Relaxed structures: amorphous Si62B23Zr15 oxide

A learned potential made each cell by melting and quenching, and DFT then relaxed it at 0 K.

A cell of the glass, with its volume free (B8O64Si21Zr5), relaxed in r2SCAN+rVV10:
98
Lattice="11.5658 0 0 0 11.5658 0 0 0 11.5658" pbc="T T T"
O 3.627 2.954 0.284
O 7.012 3.898 0.491
Si 10.087 10.304 0.508
O 6.905 0.173 0.648
O 4.163 6.889 1.04
O 0.842 1.191 1.061
Si 0.007 2.572 1.052
O 6.067 9.363 1.139
O 3.627 0.451 1.221
O 2.902 9.261 1.371
O 8.735 9.914 1.381
O 10.035 2.397 1.51
Si 3.927 2.02 1.569
O 2.695 5.07 1.62
Si 7.17 10.475 1.559
Zr 1.757 11.114 1.661
B 3.319 6.24 1.838
O 11.124 10.363 1.772
O 5.485 2.175 1.94
Si 6.55 3.395 1.958
O 0.626 3.594 2.143
Zr 4.818 8.319 2.363
Si 2.081 3.978 2.658
O 5.836 4.636 2.715
O 2.994 2.632 2.752
O 7.812 2.861 2.794
Si 9.296 2.266 2.938
O 3.14 6.888 3.138
O 7.119 10.765 3.154
O 9.316 0.711 3.386
O 6.01 7.127 3.481
Zr 9.726 10.376 3.479
O 4.676 9.858 3.649
O 1.68 11.15 3.58
Si 5.897 5.598 4.021
O 10.067 3.097 4.101
O 2.05 4.696 4.113
Si 5.947 10.575 4.317
O 8.744 8.925 4.387
Si 2.981 5.968 4.52
O 11.276 10.392 4.645
B 0.851 11.132 4.669
O 4.486 5.475 4.85
O 5.601 0.439 4.963
O 7.042 4.995 4.996
B 7.757 8.752 5.304
O 6.654 9.578 5.379
Si 10.024 2.935 5.709
O 2.302 6.848 5.688
O 1.174 0.335 5.752
O 10.674 1.497 6.108
O 6.001 2.794 6.137
O 8.507 3.071 6.22
Si 7.14 3.935 6.225
O 7.86 7.778 6.278
Si 5.616 1.226 6.387
O 10.863 4.114 6.402
B 0.412 1.22 6.464
O 4.127 1.374 6.993
O 2.513 4.668 6.992
Si 1.91 6.157 7.122
O 6.677 0.403 7.304
O 0.317 6.182 7.421
O 1.037 1.908 7.456
Zr 2.791 2.763 7.488
O 6.998 4.789 7.591
B 7.771 8.203 7.577
Si 10.879 4.968 7.772
O 7.95 9.546 7.803
O 9.434 5.498 8.22
Si 7.457 10.99 8.341
O 2.529 7.005 8.362
Si 7.877 5.679 8.624
O 7.583 7.283 8.577
O 8.794 0.227 8.784
O 11.489 4.131 9.015
O 0.872 8.62 9.018
O 11.317 11.053 9.207
O 3.171 3.16 9.321
B 1.929 7.759 9.307
O 10.492 2.028 9.487
O 6.518 10.679 9.591
Si 10.093 0.489 9.67
B 11.209 3.127 9.89
Si 0.259 9.742 10.003
O 7.598 5.134 10.129
O 4.972 1.458 10.204
O 5.487 4.057 10.225
Si 4.334 2.926 10.398
O 2.398 7.741 10.603
O 4.008 9.851 10.592
B 6.687 4.364 10.809
O 10.597 9.221 10.966
Zr 5.347 11.283 10.995
O 1.454 10.149 11.095
O 0.08 3.266 11.165
O 9.842 0.109 11.253
Si 2.807 9.129 11.318

A cell of the glass, with its volume free (B8O66Si22Zr5), relaxed in r2SCAN+rVV10:
101
Lattice="11.023 0 0 0 11.023 0 0 0 11.023" pbc="T T T"
O 3.486 10.547 0.035
O 0.087 1.375 0.328
Zr 1.207 2.966 0.442
O 7.119 3.701 0.545
Si 9.736 0.61 0.622
O 4.95 2.045 0.551
Si 7.514 7.563 0.613
O 8.855 6.687 0.676
O 4.617 4.597 0.829
Si 4.616 6.209 0.834
O 8.512 1.635 0.948
O 9.949 3.824 0.954
O 6.151 6.678 0.973
O 1.347 4.941 1.052
B 1.201 8.532 1.127
Si 5.589 3.375 1.201
Si 8.53 3.188 1.366
O 0.814 7.317 1.624
O 7.451 8.832 1.639
Si 3.507 10.059 1.577
O 3.406 6.618 1.809
O 4.814 9.137 1.79
O 2.169 9.194 1.798
Si 1.851 6.122 2.013
O 9.866 10.793 1.994
O 2.019 2.341 2.159
O 3.505 0.236 2.649
Si 6.195 9.113 2.642
O 5.718 3.294 2.796
O 8.259 3.507 2.933
Si 2.288 1.163 3.219
O 1.029 0.143 3.386
O 6.298 10.519 3.429
Si 10.534 10.64 3.46
O 1.762 5.741 3.578
O 6.158 7.819 3.631
Si 6.895 3.958 3.71
O 6.753 5.551 3.782
O 10.188 9.093 3.811
B 7.089 6.868 3.964
O 8.357 7.203 4.364
O 9.947 0.424 4.742
O 2.679 1.783 4.659
B 1.94 6.477 4.691
O 1.362 7.711 4.877
Si 9.109 8.535 4.913
O 6.728 3.285 5.153
O 8.074 9.665 5.4
Zr 6.367 10.854 5.356
O 2.725 5.948 5.705
O 4.821 0.994 5.955
O 7.908 1.315 5.979
O 9.244 3.679 6.047
Si 3.44 1.799 6.086
O 5.463 9.241 6.091
Si 9.404 0.66 6.243
O 10.079 8.109 6.155
Si 0.644 8.269 6.24
O 6.182 6.938 6.339
Si 7.758 3.068 6.396
B 10.411 3.151 6.537
O 1.173 9.776 6.573
O 10.421 1.804 6.827
O 3.471 3.223 6.842
O 0.526 3.838 6.812
B 6.08 8.278 6.779
O 7.188 4.823 7.056
O 2.31 1.131 7.183
B 6.419 5.908 7.17
Si 2.585 6.527 7.19
O 1.201 7.274 7.41
O 9.337 10.683 7.527
O 3.85 7.4 7.767
Si 1.762 10.726 7.759
O 6.781 8.527 7.935
O 7.586 2.637 7.973
Zr 1.886 3.354 8.163
O 2.927 5.322 8.342
O 5.792 5.87 8.496
O 2.971 9.98 8.535
O 0.58 0.123 8.783
Si 4.247 6.262 8.867
Si 10.137 10.426 8.915
O 10.419 8.833 8.997
Zr 7.092 4.109 9.124
O 4.709 0.833 9.206
B 6.481 8.694 9.247
O 5.179 3.447 9.423
O 8.811 4.912 9.551
O 5.327 9.314 9.645
Si 4.134 10.385 9.592
O 0.63 3.947 9.679
O 0.347 6.907 9.943
Si 4.395 2.189 10.034
O 2.772 2.484 10.013
B 0.125 8.229 9.987
O 7.335 8.131 10.13
O 9.341 10.867 10.258
O 4.104 6.67 10.375
Zr 10.254 5.494 10.744
O 0.637 9.032 11.005

A cell of the glass, with its volume free (B8O64Si21Zr5), relaxed in r2SCAN+rVV10:
98
Lattice="10.9326 0 0 0 10.9326 0 0 0 10.9326" pbc="T T T"
O 2.929 4.326 0.235
O 5.79 8.584 0.288
Si 5.642 6.967 0.417
O 8.017 10.624 0.494
O 5.494 0.397 0.582
B 2.246 9.762 0.618
O 0.092 5.484 0.666
O 10.743 7.949 0.735
O 3.562 9.808 0.839
B 9.943 2.313 0.923
O 2.292 6.779 1.096
O 8.987 3.278 1.235
O 4.396 2.363 1.417
O 9.888 1.082 1.54
Si 0.718 6.757 1.482
B 4.999 1.147 1.609
O 1.353 10.193 1.571
Si 8.62 0.125 1.927
O 8.746 5.939 1.864
O 5.346 6.521 1.948
Si 8.691 4.397 2.369
O 8.988 9.615 2.635
O 1.453 1.675 2.803
O 7.166 4.094 2.77
O 5.052 0.688 2.92
Si 1.468 0.048 2.966
O 7.694 0.855 3.017
O 0.609 6.994 3.06
B 5.179 6.441 3.301
O 9.729 4.206 3.594
B 1.955 2.471 3.824
O 2.824 10.615 3.781
O 5.155 5.214 3.939
O 0.255 10.572 3.939
Si 3.946 0.794 4.12
O 5.046 7.576 4.063
Si 6.363 4.152 4.162
Si 8.67 9.196 4.161
O 3.214 2.237 4.294
O 1.154 3.384 4.432
O 7.064 9.132 4.465
O 6.013 2.659 4.61
Si 0.164 7.354 4.574
O 9.569 7.93 4.552
O 9.924 1.826 4.681
Si 10.486 3.343 4.713
Zr 6.808 0.889 4.83
Si 10.38 0.351 5.135
O 8.986 10.442 5.194
O 7.389 4.68 5.303
Si 5.944 8.19 5.272
O 4.843 0.399 5.405
O 0.141 5.987 5.407
O 1.18 8.334 5.362
O 6.742 7.051 6.051
O 10.18 3.801 6.244
O 5.212 9.037 6.382
O 0.281 0.329 6.503
Si 7.383 5.69 6.556
B 1.798 8.358 6.615
O 7.43 1.117 6.698
Si 10.325 5.352 6.672
O 8.908 6.036 6.958
O 2.489 9.47 6.965
Zr 4.129 10.409 7.377
O 1.748 7.3 7.471
O 3.377 1.348 7.622
B 0.055 0.782 7.796
O 6.654 5.043 7.84
O 0.245 5.497 8.032
Si 8.15 1.13 8.148
O 9.767 1.295 8.1
B 1.041 6.69 8.498
O 1.551 3.26 8.631
O 1.077 0.751 8.693
Si 2.311 1.831 8.728
O 7.865 10.605 8.842
O 7.632 2.378 9.027
O 0.055 7.556 9.175
O 4.674 10.074 9.288
Zr 7.048 4.183 9.536
O 1.873 5.972 9.541
O 9.132 4.856 9.775
Zr 0.334 4.245 9.857
O 10.18 9.997 10.008
Si 8.543 9.855 10.107
O 3.109 1.88 10.166
O 5.264 3.61 10.196
O 8.342 8.262 10.178
Si 0.228 8.754 10.247
O 4.36 6.524 10.444
O 1.763 9.218 10.389
Si 2.919 5.923 10.779
O 6.903 6.077 10.772
O 10.87 2.624 10.922
Si 3.953 3.037 10.925
Zr 9.007 6.527 10.914
Si 4.921 9.933 10.87

A cell of the glass, with its volume free (B8O68Si22Zr6), relaxed in r2SCAN+rVV10:
104
Lattice="11.28 0 0 0 11.28 0 0 0 11.28" pbc="T T T"
O 9.793 5.043 0.039
O 7.628 8.622 0.108
O 6.698 10.955 0.17
O 3.29 2.404 0.264
Si 4.117 6.513 0.301
Si 7.047 7.147 0.395
O 5.449 7.423 0.387
O 4.755 5.065 0.725
O 11.021 1.86 0.997
O 0.993 4.169 1.009
Zr 7.904 4.283 1.046
Si 1.396 7.671 1.094
Si 11.033 5.108 1.217
O 2.899 7.034 1.228
Zr 1.664 2.199 1.438
O 0.203 6.629 1.461
O 7.469 6.201 1.632
O 8.507 2.53 1.657
B 4.778 4.307 1.825
Si 6.404 10.797 1.763
O 1.959 0.234 1.903
Si 9.874 1.776 2.09
O 5.997 3.63 2.113
O 1.247 8.92 2.064
O 5.054 9.967 2.082
O 9.634 0.216 2.367
O 6.264 1.009 2.365
O 9.999 4.682 2.447
O 3.724 4.187 2.642
O 7.554 10.011 2.607
Si 1.708 10.263 2.853
Si 5.974 2.338 3.183
O 2.155 2.628 3.365
B 3.425 3.024 3.368
Si 8.816 10.604 3.413
O 10.294 2.571 3.509
Si 4.571 9.438 3.543
B 10.226 3.922 3.62
O 4.944 7.862 3.67
O 3.019 9.787 3.716
O 4.495 2.281 3.821
O 0.527 10.547 3.927
O 9.697 9.45 4.11
O 7.096 2.649 4.312
O 3.294 6.302 4.311
B 4.606 6.715 4.308
O 8.339 0.326 4.593
B 10.979 9.682 4.599
O 5.406 10.188 4.71
O 10.253 4.58 4.806
O 5.58 5.943 4.916
O 0.711 6.178 4.872
B 10.724 5.784 5.268
Si 7.623 1.522 5.358
Si 2.176 6.485 5.445
O 0.089 9.093 5.74
O 6.324 0.916 6.115
O 10.03 6.556 6.131
Si 5.869 10.63 6.178
O 2.529 7.843 6.255
O 4.368 3.572 6.432
Si 6.206 5.974 6.416
O 7.659 6.635 6.378
O 8.581 2.165 6.503
O 1.895 2.702 6.643
B 8.902 7.142 6.622
O 2.469 5.379 6.661
O 7.104 9.728 6.697
O 1.678 0.007 6.992
O 6.51 4.413 7.023
Si 2.9 3.859 7.109
Zr 1.338 9.355 7.228
O 4.701 10.487 7.249
O 9.347 10.96 7.228
B 5.428 3.527 7.27
O 5.105 6.617 7.4
O 9.059 8.254 7.408
O 10.976 1.716 7.497
Si 9.47 1.246 7.591
Si 1.286 1.467 7.551
Si 8.405 9.707 7.661
Zr 3.279 6.936 8.245
O 5.601 2.756 8.386
O 1.222 7.195 8.395
O 3.21 9.006 8.61
O 3.177 3.976 8.68
Zr 7.665 3.346 8.782
O 9.027 4.846 8.751
O 0.079 9.393 8.791
Si 4.409 10.116 8.808
O 8.745 1.715 8.958
O 1.848 1.65 9.052
O 8.081 10.002 9.224
Si 0.291 7.956 9.496
O 4.146 0.219 9.564
O 5.638 9.357 9.578
Zr 3.647 2.16 9.672
O 10.21 7.114 9.772
Si 9.225 5.879 9.963
O 3.637 6.425 10.067
O 7.704 6.3 10.4
Si 6.997 9.747 10.392
O 7.204 3.623 10.633
O 1.134 8.121 10.855

A cell of the glass, with its volume free (B8O66Si22Zr5), relaxed in r2SCAN+rVV10:
101
Lattice="11.3461 0 0 0 11.3461 0 0 0 11.3461" pbc="T T T"
O 4.211 3.096 0.03
O 3.603 7.943 0.147
O 9.394 4.208 0.33
Si 11.002 3.884 0.445
O 6.737 3.934 0.669
Si 5.153 4.239 0.715
B 0.969 9.732 1.194
O 6.761 0.118 1.497
O 2.303 9.803 1.529
Si 3.369 8.591 1.593
O 0.262 3.841 1.917
O 0.011 9.406 2.104
O 4.783 9.114 2.158
O 4.785 4.327 2.287
O 2.745 7.446 2.559
Si 6.769 0.714 3
O 6.227 2.246 3.029
O 10.213 5.641 3.113
O 7.308 8.284 3.355
O 8.321 0.783 3.499
Si 5.258 3.424 3.547
Si 11.337 9.445 3.729
O 0.402 1.87 3.769
Zr 11.197 3.777 3.806
Zr 5.55 9.14 3.924
O 5.928 11.066 3.982
O 3.963 2.679 4.153
Si 2.49 7.658 4.155
O 9.795 9.132 4.153
O 0.434 10.887 4.217
B 0.951 0.784 4.328
O 9.357 3.14 4.256
B 9.98 5.95 4.346
O 1.037 8.371 4.357
Si 8.467 8.282 4.458
O 5.929 4.434 4.643
Si 8.754 1.749 4.734
O 3.793 8.459 4.723
O 2.345 6.171 4.77
O 9.038 6.803 4.949
O 2.125 0.954 5.05
Si 2.9 2.341 5.299
O 1.904 3.687 5.346
O 10.725 5.28 5.364
O 7.385 1.902 5.649
O 9.79 0.951 5.711
O 7.593 8.756 5.788
Si 2.494 5.135 5.989
Si 5.646 5.135 6.081
O 6.034 6.727 6.129
O 4.065 4.979 6.369
B 9.454 11.277 6.563
O 3.641 2.21 6.72
O 10.326 10.283 6.751
Si 7.11 1.078 7.021
Zr 10.01 6.23 7.027
Si 7.036 7.735 6.965
O 11.034 7.833 7.046
O 5.615 0.5 7.134
O 6.574 4.435 7.214
O 1.609 5.522 7.241
O 8.221 11.253 7.188
O 9.207 3.875 7.566
O 8.241 6.88 7.611
O 1.332 9.854 7.609
Si 4.226 1.088 7.727
Si 11.178 9.301 7.688
O 3.172 11.253 7.866
O 6.301 8.668 8.037
B 2.58 10.063 8.072
O 7.32 2.13 8.236
Si 7.651 3.704 8.154
B 10.407 3.865 8.318
O 11.155 2.786 8.628
O 10.829 5.14 8.585
O 3.281 9.076 8.724
O 4.458 1.839 9.142
B 2.747 7.882 9.106
O 10.529 9.286 9.171
O 3.039 4.164 9.29
Zr 1.57 5.505 9.276
O 3.658 6.799 9.295
O 1.469 7.548 9.311
B 6.268 8.949 9.391
O 11.234 0.381 9.514
O 7.707 4.291 9.645
Si 0.414 1.857 9.863
O 6.586 10.176 9.875
O 2.024 1.91 10.04
Si 3.417 2.777 9.983
O 5.93 7.904 10.243
Si 10.743 10.398 10.322
Si 4.623 7.05 10.612
O 8.056 1.982 10.897
O 0.611 4.833 10.89
Zr 7.595 0.077 11.084
Si 8.013 3.587 11.099
O 9.375 10.633 11.13
O 11.078 2.348 11.221
O 4.93 5.663 11.331
O 0.641 9.989 11.255
